Relaxed crystal structures

Ag2Ba2CoO2Se2 (I4/mmm), relaxed in r2SCAN:
{"group": "I4/mmm", "cell": {"a": 4.169, "c": 20.763}, "sites": [["Ag", "4d", 0, 0.5, 0.25], ["Ba", "4e", 0, 0, 0.4132], ["Co", "2a", 0, 0, 0], ["O", "4c", 0, 0.5, 0], ["Se", "4e", 0, 0, 0.1625]]}

BaCoO2 (Imma), relaxed in r2SCAN:
{"group": "Imma", "cell": {"a": 5.934, "b": 7.735, "c": 5.669}, "sites": [["Ba", "4b", 0, 0, 0.5], ["Co", "4e", 0, 0.25, 0.0438], ["O", "4a", 0, 0, 0], ["O", "4c", 0.25, 0.25, 0.25]]}

BaCoMnOS2 (P21/m), relaxed in HSE06:
{"group": "P2_1/m", "cell": {"a": 9.864, "b": 4.026, "c": 6.547, "beta": 89.51}, "sites": [["Ba", "2e", 0.2544, 0.75, 0.5166], ["Co", "2e", 0.4245, 0.25, 0.1324], ["Mn", "2e", 0.0837, 0.25, 0.1232], ["S", "2e", 0.4571, 0.25, 0.7752], ["S", "2e", 0.0421, 0.25, 0.7594], ["O", "2e", 0.2553, 0.25, 0.2659]]}

Ba2Mn2CoAs2O2 (I4/mmm), relaxed in r2SCAN:
{"group": "I4/mmm", "cell": {"a": 4.137, "c": 20.572}, "sites": [["Mn", "4d", 0, 0.5, 0.25], ["Ba", "4e", 0, 0, 0.412], ["Co", "2a", 0, 0, 0], ["O", "4c", 0, 0.5, 0], ["As", "4e", 0, 0, 0.1769]]}

BaCoMnOS2 (Pmm2), relaxed in r2SCAN:
{"group": "Pmm2", "cell": {"a": 9.758, "b": 3.989, "c": 6.491}, "sites": [["Co", "2e", 0.1724, 0, 0.125], ["Mn", "2f", 0.3301, 0.5, 0.8776], ["S", "2e", 0.203, 0, 0.7727], ["S", "2f", 0.2846, 0.5, 0.2362], ["O", "1a", 0, 0, 0.2486], ["O", "1d", 0.5, 0.5, 0.7294], ["Ba", "1b", 0, 0.5, 0.51], ["Ba", "1c", 0.5, 0, 0.4727]]}
